Relaxed surfaces of CdMgS2 (R3m)

Miller indices refer to the conventional cell with roughly a = 4.0 Å, c = 19.8 Å. A slab's termination, or an adsorbate's site, needn't be the most stable one. Unless it was free, the lattice is the bulk crystal's, which may come from another functional.

A (11-20) slab (7 Cd, 7 Mg and 14 S atoms), relaxed in r2SCAN+rVV10:
28
Lattice="7.0375 0 0 -2.3493 6.6393 0 0 0 26.5783" pbc="T T F"
S 0.06 2.556 6.951
S 2.286 5.8 7.171
Cd 6.804 0.21 7.569
Mg 2.15 3.476 7.6
Cd -1.087 3.274 9.072
S -1.044 5.797 9.219
Mg 1.249 6.618 9.195
S 3.547 2.439 9.269
S 0.122 2.494 11.203
Mg 2.434 3.301 11.292
S 2.343 5.761 11.256
Cd -2.3 6.601 11.271
S 3.545 2.432 13.289
Cd -1.09 3.267 13.289
S -1.037 5.795 13.289
Mg 1.26 6.614 13.289
Mg 2.434 3.301 15.286
S 2.343 5.761 15.322
Cd -2.3 6.601 15.307
S 0.122 2.494 15.375
S 3.547 2.439 17.309
S -1.044 5.797 17.359
Mg 1.249 6.618 17.383
Cd -1.087 3.274 17.506
Cd 6.804 0.21 19.01
Mg 2.15 3.476 18.979
S 2.286 5.8 19.407
S 0.06 2.556 19.627

A (01-18) slab (7 Cd, 7 Mg and 14 S atoms), relaxed in r2SCAN+rVV10 with the first 12 atoms held:
28
Lattice="4.0661 0 0 0 11.4975 0 0 0 26.6825" pbc="T T F"
Mg 2.033 2.885 11.325
S 0 4.272 11.254
Cd 2.033 8.611 11.292
S 0 10.099 11.365
S 2.033 1.396 13.286
Cd 0 5.735 13.324
Mg 0 0.009 13.357
S 2.033 7.223 13.397
S 0 10.018 15.318
Cd 2.033 2.859 15.356
S 0 4.348 15.429
Mg 2.033 8.631 15.389
S 0 4.552 7.115
S 0 9.978 7.149
Mg 2.033 8.866 7.629
Cd 2.033 3.306 7.66
Mg 0 5.732 9.238
Cd 0 11.447 9.178
S 2.033 1.467 9.324
S 2.033 7.099 9.269
S 2.033 7.133 17.323
S 2.033 1.421 17.454
Mg 0 5.753 17.459
Cd 0 11.404 17.491
Mg 2.033 3.239 19.029
Cd 2.033 8.914 19.06
S 0 4.377 19.436
S 0 10.129 19.676
